Relaxed structures from a DFT study of MeCHO adsorbed on W(110), with half a layer of O in threefold hollows (2×1)

They can include metastable forms and reference structures, such as a clean host or a free molecule. Learned potentials proposed many of the starting structures, and made any amorphous part.

A slab (C2H4O9W64), relaxed in r2SCAN+rVV10 with the first 32 atoms held:
79
Lattice="10.9511 0 0 -3.6504 10.3248 0 0 0 29" pbc="T T F"
W 0.913 1.291 5
W 3.65 1.291 5
W 6.388 1.291 5
W 9.126 1.291 5
W 0 3.872 5
W 2.738 3.872 5
W 5.476 3.872 5
W 8.213 3.872 5
W -0.913 6.453 5
W 1.825 6.453 5
W 4.563 6.453 5
W 7.301 6.453 5
W -1.825 9.034 5
W 0.913 9.034 5
W 3.65 9.034 5
W 6.388 9.034 5
W 0 0 7.235
W 2.738 0 7.235
W 5.476 0 7.235
W 8.213 0 7.235
W -0.913 2.581 7.235
W 1.825 2.581 7.235
W 4.563 2.581 7.235
W 7.301 2.581 7.235
W -1.825 5.162 7.235
W 0.913 5.162 7.235
W 3.65 5.162 7.235
W 6.388 5.162 7.235
W -2.738 7.744 7.235
W 0 7.744 7.235
W 2.738 7.744 7.235
W 5.476 7.744 7.235
W 9.111 1.311 9.446
W 8.189 3.882 9.449
W 0.904 1.293 9.497
W 3.637 1.3 9.46
W 6.379 1.303 9.494
W -0.02 3.869 9.476
W 2.711 3.883 9.471
W 5.454 3.891 9.499
W -0.916 6.455 9.499
W 1.817 6.459 9.5
W 4.542 6.476 9.521
W 7.283 6.465 9.454
W -1.825 9.039 9.497
W 0.909 9.033 9.47
W 3.661 9.064 9.472
W 6.374 9.052 9.454
W 9.937 2.675 11.634
W 9.022 5.242 11.648
W 5.395 0.056 11.663
W 10.858 0.084 11.658
W 1.824 2.537 11.708
W 7.308 2.563 11.707
W 4.454 2.687 11.663
W 0.886 5.116 11.733
W 6.38 5.147 11.705
W 3.544 5.184 11.743
W 0.004 7.733 11.727
W 5.485 7.731 11.707
W 8.108 7.826 11.65
W -0.887 10.297 11.718
W 4.581 10.308 11.686
W 2.628 7.872 11.759
O 6.804 0.914 12.842
O 1.334 0.889 12.853
O 0.416 3.422 12.868
O 5.902 3.488 12.859
O -0.542 6.061 12.856
O 5.018 6.089 12.877
O -1.416 8.654 12.857
O 4.182 8.733 12.892
O 2.237 5.624 13.296
C 2.054 7.009 13.754
H 1.015 7.08 14.09
H 3.989 7.144 14.74
C 2.934 7.285 14.952
H 2.784 8.32 15.267
H 2.643 6.624 15.774

A slab (C2H4O9W64), relaxed in r2SCAN+rVV10 with the first 32 atoms held:
79
Lattice="10.9511 0 0 -3.6504 10.3248 0 0 0 29" pbc="T T F"
W 0.913 1.291 5
W 3.65 1.291 5
W 6.388 1.291 5
W 9.126 1.291 5
W 0 3.872 5
W 2.738 3.872 5
W 5.476 3.872 5
W 8.213 3.872 5
W -0.913 6.453 5
W 1.825 6.453 5
W 4.563 6.453 5
W 7.301 6.453 5
W -1.825 9.034 5
W 0.913 9.034 5
W 3.65 9.034 5
W 6.388 9.034 5
W 0 0 7.235
W 2.738 0 7.235
W 5.476 0 7.235
W 8.213 0 7.235
W -0.913 2.581 7.235
W 1.825 2.581 7.235
W 4.563 2.581 7.235
W 7.301 2.581 7.235
W -1.825 5.162 7.235
W 0.913 5.162 7.235
W 3.65 5.162 7.235
W 6.388 5.162 7.235
W -2.738 7.744 7.235
W 0 7.744 7.235
W 2.738 7.744 7.235
W 5.476 7.744 7.235
W 9.111 1.314 9.445
W 0.904 1.294 9.496
W 3.638 1.298 9.459
W 6.38 1.303 9.494
W -0.017 3.872 9.482
W 2.712 3.881 9.471
W 5.456 3.891 9.498
W 8.19 3.885 9.45
W -0.917 6.455 9.496
W 1.819 6.458 9.502
W 4.543 6.476 9.522
W 7.281 6.466 9.453
W -1.828 9.041 9.494
W 0.909 9.034 9.466
W 3.66 9.066 9.473
W 6.372 9.053 9.454
W 9.94 2.678 11.636
W 9.026 5.244 11.648
W 8.101 7.825 11.647
W 5.395 0.047 11.666
W 10.858 0.084 11.656
W 1.823 2.533 11.706
W 7.309 2.563 11.706
W 4.456 2.677 11.659
W 0.898 5.123 11.746
W 6.383 5.146 11.705
W 3.546 5.156 11.744
W -0.004 7.724 11.714
W 5.479 7.726 11.711
W -0.887 10.293 11.715
W 4.582 10.31 11.685
W 2.617 7.864 11.768
O 6.8 0.916 12.838
O -1.416 8.646 12.848
O 1.333 0.884 12.851
O 0.418 3.418 12.87
O 5.9 3.486 12.856
O -0.528 6.075 12.855
O 5.02 6.08 12.878
O 4.199 8.753 12.899
O 2.289 5.51 13.335
C 2.365 6.902 13.768
H 3.387 7.02 14.145
H 0.359 7.19 14.625
C 1.412 7.22 14.895
H 1.647 8.221 15.265
H 1.569 6.512 15.716

A slab (C2H4O9W64), relaxed in r2SCAN+rVV10 with the first 32 atoms held:
79
Lattice="10.9511 0 0 -3.6504 10.3248 0 0 0 29" pbc="T T F"
W 0.913 1.291 5
W 3.65 1.291 5
W 6.388 1.291 5
W 9.126 1.291 5
W 0 3.872 5
W 2.738 3.872 5
W 5.476 3.872 5
W 8.213 3.872 5
W -0.913 6.453 5
W 1.825 6.453 5
W 4.563 6.453 5
W 7.301 6.453 5
W -1.825 9.034 5
W 0.913 9.034 5
W 3.65 9.034 5
W 6.388 9.034 5
W 0 0 7.235
W 2.738 0 7.235
W 5.476 0 7.235
W 8.213 0 7.235
W -0.913 2.581 7.235
W 1.825 2.581 7.235
W 4.563 2.581 7.235
W 7.301 2.581 7.235
W -1.825 5.162 7.235
W 0.913 5.162 7.235
W 3.65 5.162 7.235
W 6.388 5.162 7.235
W -2.738 7.744 7.235
W 0 7.744 7.235
W 2.738 7.744 7.235
W 5.476 7.744 7.235
W 9.111 1.314 9.445
W 0.904 1.294 9.496
W 3.638 1.298 9.459
W 6.38 1.303 9.494
W -0.017 3.872 9.482
W 2.712 3.881 9.471
W 5.456 3.891 9.498
W 8.191 3.885 9.45
W -0.917 6.455 9.496
W 1.82 6.458 9.502
W 4.542 6.476 9.522
W 7.281 6.466 9.453
W -1.827 9.041 9.495
W 0.909 9.033 9.466
W 3.66 9.065 9.474
W 6.372 9.053 9.454
W 9.94 2.678 11.637
W 9.026 5.245 11.648
W 8.101 7.825 11.647
W 5.395 0.046 11.665
W 10.858 0.084 11.656
W 1.823 2.532 11.707
W 7.309 2.563 11.706
W 4.456 2.676 11.659
W 0.899 5.123 11.746
W 6.383 5.146 11.705
W 3.546 5.155 11.744
W -0.003 7.724 11.715
W 5.479 7.726 11.711
W -0.887 10.293 11.715
W 4.582 10.309 11.685
W 2.617 7.863 11.768
O 6.799 0.916 12.838
O -1.416 8.646 12.849
O 1.333 0.884 12.851
O 0.418 3.417 12.87
O 5.9 3.486 12.856
O -0.528 6.075 12.855
O 5.019 6.08 12.878
O 4.198 8.752 12.899
O 2.289 5.509 13.336
C 2.363 6.899 13.768
H 3.385 7.022 14.142
H 0.361 7.137 14.637
C 1.413 7.216 14.896
H 1.614 8.237 15.23
H 1.606 6.542 15.738

A slab (C2H4O9W64), relaxed in r2SCAN+rVV10 with the first 32 atoms held:
79
Lattice="10.9511 0 0 -3.6504 10.3248 0 0 0 29" pbc="T T F"
W 0.913 1.291 5
W 3.65 1.291 5
W 6.388 1.291 5
W 9.126 1.291 5
W 0 3.872 5
W 2.738 3.872 5
W 5.476 3.872 5
W 8.213 3.872 5
W -0.913 6.453 5
W 1.825 6.453 5
W 4.563 6.453 5
W 7.301 6.453 5
W -1.825 9.034 5
W 0.913 9.034 5
W 3.65 9.034 5
W 6.388 9.034 5
W 0 0 7.235
W 2.738 0 7.235
W 5.476 0 7.235
W 8.213 0 7.235
W -0.913 2.581 7.235
W 1.825 2.581 7.235
W 4.563 2.581 7.235
W 7.301 2.581 7.235
W -1.825 5.162 7.235
W 0.913 5.162 7.235
W 3.65 5.162 7.235
W 6.388 5.162 7.235
W -2.738 7.744 7.235
W 0 7.744 7.235
W 2.738 7.744 7.235
W 5.476 7.744 7.235
W 3.628 1.268 9.432
W 7.292 6.48 9.442
W 6.37 9.061 9.446
W 0.897 1.294 9.487
W 6.367 1.306 9.509
W 9.089 1.315 9.465
W -0.005 3.88 9.491
W 2.734 3.883 9.465
W 5.468 3.884 9.538
W 8.186 3.89 9.463
W 1.831 6.449 9.472
W -0.912 6.464 9.492
W 4.563 6.462 9.515
W -1.833 9.04 9.492
W 0.903 9.033 9.461
W 3.642 9.045 9.502
W 10.834 0.076 11.65
W 4.382 2.536 11.625
W 9.066 5.274 11.644
W 8.132 7.848 11.647
W 8.201 0.011 11.713
W 5.37 0.082 11.671
W 1.79 2.509 11.68
W 9.895 2.685 11.651
W 0.958 5.114 11.713
W 6.467 5.225 11.706
W 0.048 7.712 11.716
W 2.663 7.781 11.662
W 5.497 7.765 11.696
W -0.903 10.268 11.712
W 7.307 2.619 11.781
W 3.593 5.15 11.768
O 1.315 0.867 12.845
O 0.43 3.445 12.845
O 4.065 8.676 12.843
O 6.798 0.927 12.887
O -0.452 6.054 12.851
O 5.082 6.187 12.863
O -1.394 8.629 12.857
O 4.167 3.734 13.322
O 6.474 3.852 13.295
C 5.324 3.83 14.148
H 5.358 1.731 14.597
H 5.292 4.8 14.647
C 5.371 2.686 15.121
H 6.28 2.749 15.718
H 4.505 2.748 15.78

A slab (C2H4O9W64), relaxed in rev-vdW-DF2 with the first 32 atoms held:
79
Lattice="10.9873 0 0 -3.6624 10.3589 0 0 0 29.0957" pbc="T T F"
W 0.916 1.295 5.017
W 3.662 1.295 5.017
W 6.409 1.295 5.017
W 9.156 1.295 5.017
W 0 3.885 5.017
W 2.747 3.885 5.017
W 5.494 3.885 5.017
W 8.24 3.885 5.017
W -0.916 6.474 5.017
W 1.831 6.474 5.017
W 4.578 6.474 5.017
W 7.325 6.474 5.017
W -1.831 9.064 5.017
W 0.916 9.064 5.017
W 3.662 9.064 5.017
W 6.409 9.064 5.017
W 0 0 7.259
W 2.747 0 7.259
W 5.494 0 7.259
W 8.24 0 7.259
W -0.916 2.59 7.259
W 1.831 2.59 7.259
W 4.578 2.59 7.259
W 7.325 2.59 7.259
W -1.831 5.179 7.259
W 0.916 5.179 7.259
W 3.662 5.179 7.259
W 6.409 5.179 7.259
W -2.747 7.77 7.259
W 0 7.77 7.259
W 2.747 7.77 7.259
W 5.494 7.77 7.259
W 0.906 1.298 9.526
W 3.648 1.306 9.49
W 6.398 1.308 9.523
W 9.139 1.318 9.474
W -0.021 3.882 9.505
W 2.718 3.898 9.501
W 5.469 3.905 9.529
W 8.215 3.897 9.478
W -0.919 6.476 9.529
W 1.824 6.482 9.53
W 4.556 6.498 9.548
W 7.306 6.488 9.482
W -1.832 9.069 9.526
W 0.911 9.066 9.497
W 3.672 9.094 9.499
W 6.393 9.084 9.482
W 5.406 0.061 11.701
W 10.888 0.091 11.693
W 1.823 2.552 11.741
W 7.327 2.574 11.737
W 4.465 2.701 11.702
W 9.964 2.691 11.672
W 6.398 5.167 11.736
W 9.046 5.265 11.686
W 5.495 7.758 11.738
W 8.127 7.86 11.686
W -0.897 10.336 11.749
W 4.588 10.345 11.716
W 0.883 5.143 11.769
W 3.555 5.205 11.779
W -0.007 7.76 11.755
W 2.629 7.903 11.801
O 1.338 0.897 12.897
O 6.828 0.92 12.886
O 0.412 3.439 12.913
O 5.926 3.503 12.903
O -0.544 6.09 12.902
O 5.043 6.11 12.92
O -1.422 8.686 12.899
O 4.198 8.766 12.935
O 2.25 5.617 13.346
C 2.091 7.008 13.806
H 1.046 7.096 14.146
H 4.043 7.132 14.792
C 2.979 7.272 15.005
H 2.824 8.309 15.337
H 2.686 6.595 15.825

A slab (C2H4O9W64), relaxed in vdW-DF2 with the first 32 atoms held:
79
Lattice="11.2424 0 0 -3.7475 10.5994 0 0 0 29.7714" pbc="T T F"
W 0.937 1.325 5.133
W 3.747 1.325 5.133
W 6.558 1.325 5.133
W 9.369 1.325 5.133
W 0 3.975 5.133
W 2.811 3.975 5.133
W 5.622 3.975 5.133
W 8.431 3.975 5.133
W -0.937 6.625 5.133
W 1.873 6.625 5.133
W 4.684 6.625 5.133
W 7.495 6.625 5.133
W -1.874 9.274 5.133
W 0.937 9.274 5.133
W 3.747 9.274 5.133
W 6.558 9.274 5.133
W 0 0 7.428
W 2.811 0 7.428
W 5.622 0 7.428
W 8.431 0 7.428
W -0.937 2.65 7.428
W 1.873 2.65 7.428
W 4.684 2.65 7.428
W 7.495 2.65 7.428
W -1.874 5.299 7.428
W 0.937 5.299 7.428
W 3.747 5.299 7.428
W 6.558 5.299 7.428
W -2.811 7.95 7.428
W 0 7.95 7.428
W 2.811 7.95 7.428
W 5.622 7.95 7.428
W 3.735 1.337 9.714
W 6.551 1.338 9.749
W 9.352 1.35 9.693
W -0.019 3.974 9.731
W 2.78 3.985 9.72
W 8.407 3.99 9.699
W 7.475 6.639 9.702
W -1.874 9.282 9.748
W 0.935 9.274 9.717
W 3.759 9.308 9.726
W 6.541 9.297 9.703
W 0.929 1.328 9.751
W 5.599 3.997 9.752
W -0.938 6.626 9.752
W 1.87 6.634 9.761
W 4.662 6.65 9.777
W 10.186 2.756 11.942
W 5.526 0.039 11.979
W 11.13 0.095 11.966
W 1.88 2.599 12.019
W 7.515 2.623 12.013
W 4.557 2.774 11.975
W 0.92 5.254 12.049
W 6.569 5.279 12.009
W 9.253 5.389 11.961
W -0.011 7.931 12.016
W 5.637 7.928 12.014
W 8.295 8.04 11.957
W -0.901 10.569 12.025
W 4.713 10.576 11.994
W 3.635 5.297 12.053
W 2.656 8.093 12.115
O 1.369 0.903 13.176
O 6.979 0.93 13.161
O 0.423 3.501 13.191
O 6.074 3.57 13.182
O -0.548 6.233 13.184
O 5.168 6.238 13.19
O -1.459 8.876 13.171
O 4.316 8.969 13.223
O 2.334 5.723 13.659
C 2.217 7.139 14.166
H 1.189 7.227 14.518
H 4.192 7.224 15.122
C 3.141 7.352 15.362
H 2.994 8.37 15.733
H 2.871 6.652 16.16
